Relaxed structures from a DFT study of an O vacancy holding one H in amorphous In-Ga-Zn oxide (In:Ga:Zn = 2:1:3)

They can include metastable forms and reference structures, such as a clean host or a free molecule. Learned potentials proposed many of the starting structures, and made any amorphous part.

A periodic cell (Ga12HIn24O89Zn36, charge +1), relaxed in r2SCAN:
162
Lattice="12.759 0 0 0 12.759 0 0 0 12.759" pbc="T T T"
O 9.976 3.613 0.031
O 3.083 2.142 0.163
Zn 4.569 3.442 0.156
O 7.257 4.612 0.181
Zn 9.275 0.256 0.43
O 5.575 0.52 0.471
Zn 10.574 5.525 0.539
Zn 1.265 11.57 0.55
Ga 12.091 9.169 0.571
Zn 11.675 2.757 0.72
O 3.448 4.931 0.719
Ga 8.35 3.311 0.837
O 10.892 10.572 0.885
Zn 6.506 11.533 0.942
In 1.308 4.866 1.066
O 0.931 9.783 1.129
O 6.014 7.086 1.237
O 5.338 9.987 1.312
O 11.445 7.697 1.415
Zn 2.236 8.454 1.357
O 12.027 4.664 1.603
O 0.917 0.299 1.673
Zn 2.048 1.806 1.777
Zn 6.321 5.255 1.774
Zn 9.518 7.927 1.796
O 9.226 6.016 1.88
O 5.374 3.394 1.989
O 1.597 6.729 2.179
O 9.156 12.478 2.258
In 5.817 1.347 2.412
O 8.115 2.489 2.477
Zn 5.672 8.45 2.534
Ga 10.143 10.976 2.535
Zn 4.284 10.831 2.633
O 11.476 2.053 2.672
O 1.756 3.542 2.76
Zn 12.512 7.289 2.935
O 5.882 11.998 2.923
O 3.657 1.361 2.996
Zn 9.702 1.38 3.042
O 3.491 8.58 2.984
O 9.267 9.423 2.982
Zn 12.61 0.51 3.262
In 3.777 3.609 3.317
Ga 2.928 6.841 3.432
In 11.721 4.052 3.555
Ga 8.851 5.681 3.597
O 7.108 5.017 3.66
O 2.838 11.218 3.713
O 4.199 5.617 3.868
O 11.328 11.634 3.867
O 0.24 8.889 3.993
Ga 2.908 0.225 4.249
O 12.208 5.97 4.253
O 6.477 8.219 4.268
O 6.313 1.5 4.468
O 9.687 4.262 4.53
Zn 6.005 6.346 4.513
In 7.863 2.998 4.618
In 2.162 9.445 4.709
O 1.268 0.91 4.777
O 9.224 6.968 4.825
In 8.489 8.919 4.898
Ga 11.984 10.104 4.87
O 9.407 1.4 5.018
In 6.186 12.109 4.976
O 2.306 7.188 5.14
O 8.051 11.116 5.195
O 12.349 3.276 5.325
O 3.615 3.2 5.413
In 9.861 12.111 5.63
O 4.093 0.099 5.686
In 1.559 3.046 5.683
O 10.431 9.865 5.82
O 0.591 10.852 5.845
Zn 10.919 2.207 6.009
In 0.47 6.416 5.957
Zn 9.969 5.734 6.107
Zn 3.549 5.784 6.058
In 5.223 1.971 6.285
O 5.56 10.319 6.272
O 6.783 3.377 6.369
O 5.359 6.387 6.388
Zn 0.662 12.741 6.466
O 11.495 0.343 6.591
Zn 5.786 8.36 6.583
O 2.8 9.547 6.684
O 1.92 5.057 6.87
O 7.824 8.642 6.967
O 6.416 0.045 7.065
In 3.852 11.25 7.124
Zn 6.65 5.072 7.205
O 11.543 5.671 7.159
O 0.021 8.118 7.181
In 7.441 10.814 7.292
O 0.95 2.166 7.474
O 8.557 5.521 7.574
In 0.973 9.904 7.743
Zn 10.448 9.801 7.839
O 9.381 11.57 7.758
O 10.634 2.711 7.894
O 2.035 12.206 7.974
O 4.482 1.841 8.283
Ga 11.817 7.03 8.348
Zn 9.325 3.985 8.447
Zn 8.339 7.364 8.392
In 10.924 0.07 8.608
Ga 12.33 2.792 8.624
O 5.373 8.21 8.615
O 11.949 10.838 8.644
In 2.43 1.463 8.718
Zn 5.605 0.251 8.821
O 10.307 8.019 8.804
Zn 1.916 5.215 8.883
O 5.734 4.974 8.963
O 4.362 11.158 9.215
O 7.225 10.364 9.267
Ga 4.944 6.633 9.406
Zn 4.567 3.429 9.533
H 12.594 4.075 9.483
O 0.354 6.431 9.521
O 12.449 1.211 9.606
Ga 5.548 9.754 9.648
O 2.583 3.489 9.698
O 1.685 9.577 9.694
O 3.151 6.456 9.819
O 9.593 0.658 10.121
O 8.673 3.526 10.172
In 2.315 11.459 10.317
O 6.567 0.188 10.369
O 8.023 6.888 10.351
In 8.283 11.769 10.381
O 2.668 0.764 10.641
Zn 11.832 10.47 10.575
O 9.857 10.248 10.697
In 7.105 4.797 10.831
In 1.256 7.899 10.841
In 10.002 7.789 10.948
O 5.529 3.206 11.219
Zn 12.56 5.146 11.157
O 5.488 6.337 11.22
Ga 9.526 2.237 11.257
Zn 12.25 0.545 11.403
Zn 1.959 2.638 11.403
O 5.71 9.301 11.397
O 0.401 11.661 11.444
O 10.876 5.999 11.468
O 12.091 8.73 11.492
Zn 6.395 1.5 11.678
O 1.301 6.123 12.046
In 3.511 6.292 11.987
O 0.41 3.446 12.215
In 6.846 7.704 12.153
O 2.944 8.289 12.296
Zn 3.794 0.423 12.386
O 10.84 1.222 12.415
O 3.103 11.373 12.352
O 8.143 1.772 12.482
Zn 4.204 9.78 12.472
Zn 9.313 10.159 12.58
O 8.049 11.584 12.552
O 8.804 8.298 12.703

A periodic cell (Ga12HIn24O89Zn36, charge +1), relaxed in HSE06:
162
Lattice="12.759 0 0 0 12.759 0 0 0 12.759" pbc="T T T"
O 9.98 3.606 0.038
O 3.097 2.128 0.144
Zn 4.569 3.442 0.171
O 7.258 4.588 0.189
Zn 9.274 0.251 0.432
O 5.568 0.524 0.487
Zn 1.258 11.561 0.535
Zn 10.575 5.51 0.561
Ga 12.076 9.17 0.579
Zn 11.677 2.76 0.721
O 3.442 4.942 0.669
Ga 8.362 3.302 0.845
O 10.877 10.562 0.898
Zn 6.497 11.539 0.951
In 1.316 4.871 1.058
O 0.928 9.769 1.105
O 6.063 7.096 1.226
Zn 2.231 8.439 1.344
O 5.322 9.996 1.311
O 11.442 7.708 1.435
O 12.043 4.664 1.616
O 0.929 0.291 1.668
Zn 2.065 1.799 1.761
Zn 6.354 5.261 1.775
Zn 9.512 7.934 1.786
O 9.225 6.023 1.892
O 5.354 3.384 2.014
O 1.604 6.724 2.179
O 9.17 12.486 2.259
In 5.751 1.33 2.428
O 8.15 2.519 2.492
Zn 5.696 8.454 2.514
Ga 10.127 10.974 2.543
O 11.486 2.059 2.675
O 1.782 3.545 2.718
Zn 4.277 10.814 2.657
Zn 12.521 7.29 2.945
O 5.86 11.992 2.945
O 3.637 1.349 3.012
O 3.483 8.583 2.98
O 9.246 9.427 2.983
Zn 9.71 1.385 3.053
Zn 12.626 0.519 3.256
In 3.766 3.612 3.335
Ga 2.921 6.856 3.436
In 11.725 4.054 3.559
Ga 8.851 5.684 3.603
O 7.109 5.032 3.662
O 2.833 11.211 3.74
O 4.173 5.619 3.889
O 11.31 11.628 3.876
O 0.236 8.905 3.994
Ga 2.904 0.217 4.272
O 12.234 5.958 4.257
O 6.484 8.222 4.26
O 6.312 1.493 4.456
O 9.689 4.267 4.531
Zn 5.998 6.354 4.518
In 7.86 2.994 4.603
In 2.142 9.452 4.712
O 1.268 0.899 4.793
O 9.221 6.973 4.827
In 8.489 8.919 4.897
Ga 11.972 10.107 4.874
O 9.405 1.401 5.024
In 6.195 12.111 4.983
O 2.291 7.209 5.137
O 8.053 11.121 5.197
O 12.365 3.259 5.308
O 3.595 3.154 5.403
In 9.858 12.116 5.63
O 4.102 0.087 5.695
In 1.557 3.037 5.708
O 10.423 9.857 5.816
O 0.57 10.845 5.862
Zn 10.916 2.213 6.017
In 0.469 6.417 5.96
Zn 9.963 5.73 6.108
Zn 3.541 5.83 6.05
In 5.227 1.961 6.271
O 6.764 3.378 6.331
O 5.566 10.328 6.285
O 5.363 6.392 6.394
Zn 0.646 12.733 6.476
O 11.479 0.347 6.608
Zn 5.807 8.364 6.598
O 2.784 9.564 6.676
O 1.924 5.066 6.855
O 7.838 8.654 6.971
O 6.432 0.054 7.052
In 3.85 11.242 7.123
Zn 6.649 5.055 7.206
O 11.547 5.696 7.152
O 0.032 8.116 7.184
In 7.447 10.82 7.284
O 0.968 2.168 7.494
O 8.556 5.517 7.576
In 0.968 9.898 7.743
O 9.381 11.571 7.732
Zn 10.445 9.8 7.831
O 10.646 2.758 7.886
O 2.044 12.21 7.973
O 4.496 1.842 8.268
Ga 11.829 7.035 8.35
Zn 8.358 7.356 8.393
Zn 9.324 3.991 8.475
In 10.901 0.048 8.611
Ga 12.33 2.776 8.624
O 5.392 8.205 8.627
O 11.944 10.833 8.637
In 2.461 1.459 8.705
Zn 5.629 0.253 8.809
O 10.319 8.011 8.828
Zn 1.921 5.211 8.877
O 5.757 4.971 8.973
O 4.354 11.147 9.201
O 7.21 10.409 9.256
Ga 4.967 6.626 9.408
Zn 4.584 3.423 9.535
H 12.635 4.061 9.478
O 0.359 6.442 9.526
O 12.402 1.198 9.593
Ga 5.552 9.761 9.64
O 2.601 3.48 9.687
O 1.658 9.58 9.698
O 3.176 6.436 9.802
O 9.566 0.664 10.105
O 8.669 3.532 10.195
In 2.297 11.46 10.304
O 6.548 0.192 10.382
O 8.028 6.876 10.364
In 8.262 11.785 10.398
O 2.649 0.755 10.617
Zn 11.823 10.461 10.566
O 9.847 10.296 10.683
In 7.098 4.788 10.851
In 1.228 7.911 10.854
In 10.002 7.751 10.958
O 5.534 3.208 11.226
Zn 12.566 5.146 11.163
O 5.493 6.338 11.222
Ga 9.52 2.228 11.261
Zn 12.24 0.541 11.39
Zn 1.977 2.653 11.395
O 5.717 9.296 11.384
O 0.391 11.659 11.434
O 10.883 5.99 11.488
O 12.068 8.727 11.501
Zn 6.403 1.504 11.694
O 1.299 6.141 12.042
In 3.501 6.296 11.951
In 6.851 7.708 12.135
O 0.427 3.452 12.223
O 2.942 8.283 12.281
O 3.1 11.366 12.32
Zn 3.795 0.41 12.362
O 10.833 1.224 12.399
O 8.149 1.77 12.493
Zn 4.207 9.774 12.459
Zn 9.32 10.162 12.556
O 8.044 11.58 12.559
O 8.809 8.3 12.68

A periodic cell (Ga12HIn24O89Zn36, net moment 1 μB), relaxed in r2SCAN:
162
Lattice="12.759 0 0 0 12.759 0 0 0 12.759" pbc="T T T"
O 8.696 8.421 0.001
O 3.328 2.052 0.194
Zn 4.711 3.442 0.202
O 9.981 3.703 0.198
O 7.162 4.571 0.214
Zn 9.34 0.334 0.342
O 5.717 0.551 0.461
Zn 1.234 11.588 0.532
O 3.396 4.843 0.631
Ga 12.073 9.149 0.613
Zn 10.56 5.582 0.669
Zn 11.626 2.698 0.83
Ga 8.325 3.303 0.845
O 10.891 10.559 0.914
Zn 6.542 11.544 0.925
In 1.3 4.829 1
O 0.923 9.789 1.125
O 5.977 7.074 1.244
O 5.33 9.99 1.293
Zn 2.205 8.455 1.397
Zn 1.905 1.814 1.526
O 11.41 7.696 1.481
O 12.075 4.605 1.577
Zn 9.453 7.972 1.812
O 1.124 0.125 1.912
Zn 6.367 5.271 1.853
O 9.161 6.071 1.948
O 5.362 3.431 2.075
O 1.596 6.687 2.139
O 9.221 12.539 2.195
In 5.826 1.368 2.425
O 8.101 2.484 2.498
Zn 5.656 8.45 2.533
Ga 10.132 11.013 2.547
Zn 4.308 10.832 2.643
O 1.658 3.519 2.732
O 11.556 1.995 2.794
O 5.899 12.002 2.914
O 3.662 1.378 2.992
Zn 12.503 7.213 2.954
O 3.475 8.533 2.984
O 9.257 9.466 3.022
Zn 9.711 1.417 3.069
Zn 12.643 0.407 3.33
In 3.687 3.532 3.338
Ga 2.905 6.795 3.425
In 12.268 3.878 3.558
O 7.146 5.026 3.719
Ga 8.93 5.644 3.67
O 4.173 5.564 3.848
O 2.892 11.157 3.777
O 11.325 11.599 3.908
O 0.216 8.824 3.992
Ga 2.889 0.208 4.179
O 12.349 5.835 4.234
O 6.473 8.22 4.26
O 6.33 1.502 4.495
Zn 5.999 6.346 4.502
In 7.866 3.002 4.671
O 9.662 4.229 4.681
In 2.147 9.39 4.735
O 1.287 0.864 4.841
O 9.288 6.987 4.858
In 8.485 8.916 4.929
Ga 11.939 10.017 4.877
O 9.44 1.39 5.044
In 6.183 12.116 4.977
O 2.297 7.143 5.142
O 8.059 11.145 5.232
O 12.53 3.23 5.508
O 3.646 3.265 5.466
O 4.09 0.108 5.637
In 9.882 12.13 5.679
O 0.57 10.737 5.839
O 10.414 9.87 5.879
Zn 10.923 2.284 6.019
Zn 3.571 5.657 6.006
In 0.483 6.344 5.997
In 1.68 2.903 6.123
Zn 9.881 5.662 6.17
In 5.221 1.951 6.317
O 5.553 10.325 6.256
O 5.335 6.396 6.361
Zn 0.662 12.591 6.394
O 6.796 3.346 6.453
O 11.561 0.375 6.607
Zn 5.745 8.372 6.569
O 2.811 9.548 6.707
O 1.961 5.032 6.935
O 7.773 8.665 6.973
O 6.346 0.029 7.102
O 11.502 5.718 7.14
In 3.848 11.283 7.081
Zn 6.579 5.077 7.206
O 0.054 8.102 7.181
In 7.423 10.844 7.315
O 8.469 5.55 7.611
In 0.991 9.879 7.783
O 9.384 11.623 7.809
O 10.496 2.732 7.874
Zn 10.429 9.876 7.91
O 1.983 12.2 7.923
O 4.374 1.826 8.27
Ga 11.732 7.094 8.303
H 0.357 3.946 8.372
Zn 8.263 7.393 8.405
Zn 9.114 3.921 8.453
In 11.044 0.121 8.631
O 5.332 8.226 8.608
In 2.203 1.482 8.706
O 11.98 10.868 8.688
O 10.243 8.078 8.791
Zn 5.47 0.258 8.871
Ga 11.987 3.039 8.934
O 5.615 4.994 8.937
Zn 1.793 5.181 8.953
O 4.351 11.168 9.185
O 7.24 10.39 9.304
O 12.755 1.34 9.368
Ga 4.858 6.654 9.385
Zn 4.539 3.375 9.502
O 0.196 6.44 9.53
Ga 5.55 9.775 9.639
O 2.541 3.471 9.748
O 1.677 9.575 9.746
O 3.048 6.477 9.807
O 9.739 0.741 10.1
O 8.521 3.566 10.199
O 6.607 0.251 10.307
In 2.324 11.468 10.335
In 8.358 11.891 10.307
O 7.935 6.993 10.367
O 2.818 0.735 10.558
O 11.359 3.521 10.568
O 9.886 10.28 10.713
Zn 11.871 10.612 10.671
In 7.018 4.828 10.85
In 1.171 7.856 10.853
In 9.883 7.975 10.947
Zn 12.163 5.252 11.029
Ga 9.796 2.519 11.248
O 5.516 3.21 11.184
O 5.415 6.351 11.204
O 5.611 9.287 11.381
O 0.42 11.88 11.437
Zn 12.58 1.002 11.461
Zn 2.218 2.582 11.453
O 12.117 8.816 11.521
Zn 6.532 1.562 11.631
O 10.693 6.263 11.651
O 1.14 5.873 11.915
In 3.431 6.215 11.928
In 6.781 7.733 12.163
O 2.838 8.19 12.308
Zn 3.948 0.338 12.38
O 10.912 1.258 12.405
O 8.27 1.858 12.395
O 3.114 11.35 12.357
Zn 4.126 9.706 12.494
O 8.063 11.672 12.492
Zn 9.298 10.254 12.604
O 0.683 2.566 12.65

A periodic cell (Ga12HIn24O89Zn36, net moment 1 μB), relaxed in HSE06:
162
Lattice="12.759 0 0 0 12.759 0 0 0 12.759" pbc="T T T"
O 8.693 8.413 0.002
O 3.331 2.041 0.182
Zn 4.7 3.435 0.213
O 9.992 3.705 0.203
O 7.167 4.555 0.223
Zn 9.343 0.339 0.342
O 5.712 0.554 0.479
Zn 1.229 11.573 0.525
O 3.391 4.852 0.579
Ga 12.068 9.146 0.621
Zn 10.569 5.582 0.686
Zn 11.645 2.696 0.816
Ga 8.341 3.304 0.858
O 10.882 10.546 0.924
Zn 6.541 11.553 0.935
In 1.321 4.867 0.989
O 0.919 9.778 1.126
O 5.995 7.081 1.228
O 5.324 10.002 1.296
Zn 2.21 8.453 1.389
Zn 1.903 1.809 1.503
O 11.412 7.703 1.5
O 12.114 4.603 1.559
Zn 6.38 5.276 1.847
Zn 9.454 7.97 1.817
O 1.111 0.126 1.887
O 9.177 6.064 1.973
O 5.334 3.42 2.093
O 1.608 6.692 2.141
O 9.25 12.552 2.193
In 5.766 1.355 2.439
O 8.131 2.518 2.516
Zn 5.672 8.452 2.517
Ga 10.127 11.014 2.552
O 1.684 3.53 2.697
Zn 4.305 10.831 2.661
O 11.576 2.009 2.786
O 5.885 12.002 2.937
O 3.642 1.37 3.006
Zn 12.511 7.218 2.965
O 3.473 8.539 2.983
O 9.24 9.475 3.022
Zn 9.724 1.434 3.078
Zn 12.654 0.406 3.324
In 3.681 3.524 3.368
Ga 2.899 6.815 3.436
In 12.353 3.864 3.526
O 7.122 5.046 3.709
Ga 8.908 5.641 3.687
O 2.881 11.159 3.788
O 4.132 5.562 3.886
O 11.316 11.595 3.912
O 0.212 8.833 4.004
Ga 2.885 0.206 4.205
O 12.397 5.809 4.222
O 6.475 8.224 4.255
O 6.318 1.497 4.486
Zn 5.984 6.355 4.513
In 7.845 2.994 4.667
O 9.597 4.236 4.727
In 2.129 9.411 4.736
O 1.281 0.847 4.846
O 9.275 6.992 4.859
In 8.483 8.919 4.925
Ga 11.93 10.025 4.879
O 9.437 1.386 5.044
In 6.191 12.121 4.987
O 2.279 7.177 5.143
O 8.059 11.151 5.232
O 3.613 3.198 5.463
O 12.543 3.211 5.476
O 4.098 0.088 5.647
In 9.876 12.136 5.678
O 10.406 9.862 5.866
O 0.552 10.733 5.854
Zn 10.915 2.295 6.017
Zn 3.55 5.752 6.019
In 0.47 6.358 5.991
In 1.668 2.934 6.148
Zn 9.858 5.664 6.181
In 5.206 1.935 6.313
O 5.56 10.338 6.272
O 6.749 3.346 6.419
O 5.338 6.408 6.375
Zn 0.647 12.59 6.397
O 11.544 0.375 6.617
Zn 5.771 8.383 6.584
O 2.796 9.568 6.697
O 1.956 5.054 6.921
O 7.788 8.68 6.974
O 6.363 0.04 7.092
O 11.5 5.744 7.123
In 3.847 11.277 7.086
Zn 6.573 5.059 7.213
O 0.063 8.102 7.188
In 7.432 10.854 7.308
O 8.458 5.546 7.628
In 0.988 9.876 7.782
O 9.389 11.612 7.781
O 10.497 2.759 7.865
Zn 10.428 9.866 7.893
O 1.987 12.208 7.919
O 4.375 1.815 8.267
H 0.364 3.902 8.325
Ga 11.743 7.096 8.304
Zn 8.278 7.391 8.407
Zn 9.125 3.93 8.485
In 11.037 0.096 8.627
O 5.348 8.224 8.619
In 2.213 1.466 8.711
O 11.975 10.857 8.685
O 10.255 8.068 8.801
Zn 5.494 0.254 8.865
Ga 11.986 3.017 8.928
Zn 1.81 5.185 8.949
O 5.627 4.987 8.951
O 4.352 11.161 9.175
O 7.234 10.422 9.292
O 12.745 1.324 9.356
Ga 4.884 6.65 9.389
Zn 4.545 3.362 9.504
O 0.207 6.446 9.526
Ga 5.558 9.78 9.633
O 2.541 3.457 9.731
O 1.669 9.574 9.74
O 3.076 6.47 9.796
O 9.736 0.705 10.085
O 8.519 3.573 10.223
O 6.604 0.246 10.323
In 2.312 11.46 10.336
In 8.348 11.888 10.325
O 7.941 6.997 10.379
O 2.807 0.717 10.55
O 11.351 3.538 10.543
O 9.875 10.254 10.717
Zn 11.864 10.59 10.664
In 7.007 4.811 10.871
In 1.164 7.864 10.859
Zn 12.157 5.268 11.019
In 9.87 7.966 10.951
O 5.517 3.205 11.192
O 5.427 6.348 11.205
Ga 9.805 2.538 11.265
Zn 2.22 2.574 11.444
O 5.624 9.28 11.37
O 0.417 11.862 11.428
Zn 12.576 0.983 11.452
O 12.131 8.813 11.534
Zn 6.547 1.562 11.642
O 10.706 6.283 11.669
O 1.149 5.893 11.905
In 3.438 6.232 11.903
In 6.789 7.734 12.152
O 2.843 8.191 12.298
O 3.116 11.342 12.337
Zn 3.951 0.33 12.365
O 10.903 1.27 12.38
O 8.278 1.868 12.407
Zn 4.144 9.708 12.482
O 8.069 11.669 12.5
O 0.681 2.531 12.619
Zn 9.296 10.243 12.604

A periodic cell (Ga12HIn24O89Zn36, charge -1), relaxed in r2SCAN:
162
Lattice="12.759 0 0 0 12.759 0 0 0 12.759" pbc="T T T"
O 8.695 8.42 0.01
O 3.32 2.021 0.17
Zn 4.688 3.42 0.195
O 9.976 3.698 0.218
O 7.172 4.593 0.227
Zn 9.338 0.34 0.356
O 5.71 0.543 0.468
Zn 1.245 11.581 0.48
O 3.394 4.834 0.603
Ga 12.08 9.155 0.62
Zn 10.568 5.572 0.68
Zn 11.628 2.694 0.834
Ga 8.317 3.311 0.862
O 10.899 10.564 0.926
Zn 6.537 11.542 0.926
In 1.298 4.805 0.961
O 0.939 9.79 1.109
O 5.972 7.079 1.247
O 5.313 10 1.286
Zn 2.208 8.444 1.389
Zn 1.908 1.797 1.51
O 11.416 7.705 1.489
O 12.084 4.603 1.585
Zn 9.459 7.967 1.817
O 1.108 0.114 1.852
Zn 6.323 5.264 1.856
O 9.177 6.069 1.957
O 5.344 3.415 2.065
O 1.597 6.671 2.118
O 9.228 12.549 2.208
In 5.817 1.363 2.431
O 8.101 2.482 2.51
Zn 5.63 8.449 2.532
Ga 10.128 11.014 2.555
O 1.676 3.507 2.693
Zn 4.322 10.84 2.654
O 11.575 1.989 2.787
Zn 12.513 7.193 2.95
O 5.915 12.003 2.93
O 3.66 1.366 3.014
O 3.474 8.522 2.974
O 9.239 9.47 3.011
Zn 9.73 1.432 3.076
Zn 12.663 0.381 3.313
In 3.681 3.52 3.361
Ga 2.907 6.776 3.404
In 12.352 3.854 3.557
O 7.137 5.026 3.708
Ga 8.921 5.639 3.673
O 4.206 5.568 3.775
O 2.919 11.143 3.8
O 11.324 11.584 3.909
O 0.223 8.819 3.977
Ga 2.882 0.197 4.205
O 12.358 5.821 4.232
O 6.46 8.227 4.259
O 6.31 1.52 4.506
Zn 5.993 6.347 4.495
In 7.868 2.998 4.684
O 9.635 4.236 4.707
In 2.155 9.365 4.73
O 1.246 0.78 4.791
O 9.273 6.99 4.855
In 8.478 8.922 4.922
Ga 11.95 10.008 4.876
O 9.454 1.398 5.048
In 6.188 12.135 4.997
O 2.306 7.105 5.119
O 8.068 11.147 5.224
O 12.57 3.227 5.502
O 3.642 3.356 5.483
O 4.083 0.122 5.671
In 9.893 12.134 5.676
O 0.579 10.726 5.835
O 10.417 9.856 5.868
Zn 10.96 2.293 6.019
Zn 3.574 5.585 5.995
In 0.489 6.328 5.999
Zn 9.869 5.667 6.174
In 5.197 1.994 6.32
In 1.673 2.889 6.316
O 5.325 6.389 6.349
O 5.558 10.33 6.251
Zn 0.673 12.592 6.403
O 6.802 3.358 6.46
O 11.563 0.371 6.616
Zn 5.734 8.37 6.556
O 2.83 9.506 6.691
O 1.948 5.071 6.978
O 7.769 8.664 6.966
O 6.394 0.027 7.098
O 11.491 5.731 7.136
In 3.842 11.258 7.084
Zn 6.578 5.09 7.208
O 0.053 8.108 7.165
In 7.433 10.84 7.313
O 8.466 5.56 7.625
In 1.004 9.88 7.777
O 9.391 11.616 7.797
O 10.497 2.742 7.871
Zn 10.438 9.872 7.893
O 1.967 12.082 7.963
O 4.468 1.845 8.295
Ga 11.732 7.108 8.293
Zn 8.257 7.405 8.409
Zn 9.114 3.924 8.457
H 0.307 4.012 8.472
In 11.03 0.119 8.639
In 2.217 1.52 8.609
O 5.354 8.231 8.604
O 11.97 10.859 8.687
O 10.239 8.084 8.791
Zn 5.516 0.271 8.857
O 5.624 5.012 8.944
Ga 11.974 3.031 8.964
Zn 1.8 5.196 8.981
O 4.377 11.167 9.172
O 7.266 10.372 9.304
O 12.688 1.328 9.411
Ga 4.861 6.668 9.386
Zn 4.549 3.386 9.52
O 0.181 6.468 9.537
Ga 5.565 9.782 9.638
O 1.675 9.574 9.745
O 2.588 3.55 9.808
O 3.049 6.532 9.805
O 9.702 0.736 10.102
O 8.506 3.561 10.199
In 2.304 11.504 10.26
In 8.351 11.876 10.329
O 6.574 0.195 10.355
O 7.938 7.002 10.374
O 2.788 0.775 10.484
O 11.319 3.538 10.585
O 9.884 10.276 10.73
Zn 11.872 10.605 10.662
In 7.017 4.833 10.86
In 1.175 7.872 10.852
Zn 12.15 5.266 11.017
In 9.884 7.98 10.951
O 5.536 3.208 11.2
O 5.416 6.357 11.206
Ga 9.783 2.52 11.258
Zn 12.564 1.001 11.446
Zn 2.205 2.571 11.424
O 5.624 9.294 11.382
O 0.416 11.878 11.414
O 12.113 8.818 11.529
Zn 6.534 1.556 11.633
O 10.683 6.267 11.666
O 1.132 5.888 11.903
In 3.423 6.208 11.907
In 6.781 7.734 12.17
Zn 3.958 0.328 12.338
O 2.849 8.188 12.307
O 3.115 11.357 12.284
O 10.905 1.258 12.406
O 8.261 1.864 12.411
Zn 4.119 9.716 12.469
O 8.07 11.667 12.515
O 0.683 2.595 12.646
Zn 9.306 10.25 12.623

A periodic cell (Ga12HIn24O89Zn36, charge -1), relaxed in HSE06:
162
Lattice="12.759 0 0 0 12.759 0 0 0 12.759" pbc="T T T"
O 3.297 2.006 0.141
O 0.789 2.95 0.066
O 8.619 8.363 0.052
Zn 4.639 3.406 0.18
Zn 9.312 0.444 0.291
O 7.154 4.662 0.254
O 5.723 0.548 0.426
O 9.975 3.839 0.407
Zn 1.176 11.589 0.447
O 3.442 4.88 0.628
Ga 12.091 9.137 0.595
Zn 10.653 5.708 0.806
Zn 11.746 2.764 0.876
O 10.891 10.539 0.879
Zn 6.554 11.557 0.911
Ga 8.274 3.409 0.96
In 1.34 4.833 0.99
O 0.92 9.807 1.131
O 5.875 7.1 1.24
O 5.307 10.039 1.276
Zn 2.198 8.466 1.395
Zn 1.919 1.864 1.532
O 11.4 7.726 1.518
O 1.041 0.191 1.748
O 12.129 4.714 1.689
Zn 6.224 5.291 1.865
Zn 9.425 7.992 1.85
O 9.161 6.105 2.017
O 5.32 3.397 2.061
O 1.617 6.697 2.135
O 9.32 12.617 2.138
In 5.794 1.369 2.419
Zn 5.595 8.472 2.529
Ga 10.142 11.046 2.494
O 8.091 2.507 2.552
Zn 4.326 10.892 2.637
O 11.603 2.046 2.798
O 1.72 3.558 2.784
O 5.924 12.038 2.921
O 3.657 1.367 3.011
Zn 12.53 7.175 2.961
O 3.469 8.539 2.998
O 9.201 9.537 2.975
Zn 9.755 1.486 3.07
Zn 12.68 0.411 3.278
In 3.708 3.52 3.412
Ga 2.912 6.789 3.422
In 12.418 3.88 3.595
O 7.091 5.033 3.702
Ga 8.868 5.64 3.708
O 4.203 5.576 3.794
O 2.919 11.169 3.78
O 0.26 8.827 3.946
O 11.332 11.582 3.86
Ga 2.904 0.21 4.219
O 6.457 8.244 4.242
O 12.354 5.837 4.285
O 6.274 1.533 4.5
Zn 5.989 6.37 4.513
In 7.841 2.986 4.707
In 2.168 9.384 4.702
O 1.256 0.765 4.759
O 9.564 4.244 4.751
Ga 11.968 10.013 4.814
O 9.227 6.999 4.876
In 8.463 8.934 4.882
O 9.447 1.392 5.035
In 6.187 12.157 4.989
O 2.309 7.102 5.134
O 8.049 11.147 5.173
O 12.573 3.204 5.524
O 3.646 3.332 5.513
In 9.877 12.116 5.583
O 4.086 0.114 5.688
O 10.419 9.813 5.761
O 0.579 10.695 5.819
Zn 10.944 2.284 6.044
Zn 3.57 5.617 6
In 0.5 6.32 6.026
Zn 9.87 5.681 6.179
O 5.559 10.348 6.251
In 5.193 1.976 6.351
In 1.672 2.917 6.353
O 5.33 6.395 6.367
Zn 0.709 12.565 6.353
O 11.574 0.329 6.508
O 6.777 3.339 6.473
Zn 5.745 8.384 6.567
O 2.846 9.522 6.653
O 7.778 8.681 6.945
O 1.955 5.069 6.994
O 6.43 0.039 7.057
O 11.492 5.695 7.149
In 3.848 11.258 7.1
Zn 6.554 5.066 7.229
O 0.055 8.064 7.176
In 7.44 10.849 7.269
O 8.444 5.545 7.625
In 1.032 9.821 7.743
O 9.42 11.541 7.667
Zn 10.434 9.739 7.755
O 10.441 2.692 7.912
O 1.961 12.066 7.95
O 4.492 1.8 8.334
Ga 11.744 7.057 8.311
H 0.288 3.918 8.437
Zn 8.26 7.387 8.381
Zn 9.122 3.945 8.477
In 11.11 12.678 8.469
In 2.237 1.509 8.6
O 5.331 8.228 8.609
O 11.972 10.676 8.614
O 10.226 7.998 8.764
Zn 5.619 0.246 8.864
Ga 11.938 2.97 8.98
O 5.603 5.003 8.97
Zn 1.817 5.176 9.007
O 7.247 10.374 9.25
O 4.437 11.219 9.158
O 12.608 1.257 9.341
Ga 4.852 6.665 9.397
O 0.222 6.466 9.54
Zn 4.524 3.357 9.559
Ga 5.559 9.78 9.615
O 1.764 9.562 9.692
O 2.562 3.517 9.827
O 3.054 6.532 9.832
O 6.892 0.333 10.209
O 8.581 3.694 10.276
In 2.206 11.512 10.254
In 8.418 11.703 10.338
O 10.202 12.74 10.276
O 7.885 6.969 10.372
O 2.676 0.763 10.481
O 11.377 3.641 10.587
Zn 11.746 10.455 10.588
In 1.236 7.897 10.832
O 9.8 9.986 10.762
In 6.974 4.848 10.888
In 9.791 7.858 10.955
Zn 12.233 5.349 11.065
Zn 11.992 0.583 11.172
O 5.563 3.193 11.21
O 5.398 6.372 11.214
Zn 2.057 2.509 11.439
O 5.643 9.328 11.367
O 0.312 11.746 11.368
Ga 9.851 2.974 11.495
O 12.193 8.767 11.533
Zn 6.615 1.549 11.61
O 10.691 6.244 11.714
O 1.179 5.985 11.948
In 3.428 6.253 11.948
In 6.728 7.737 12.191
O 3.073 11.37 12.248
O 2.877 8.23 12.323
Zn 3.924 0.321 12.354
O 10.866 1.493 12.383
O 8.285 2.017 12.442
Zn 4.124 9.758 12.444
O 8.11 11.672 12.512
Zn 9.266 10.173 12.65
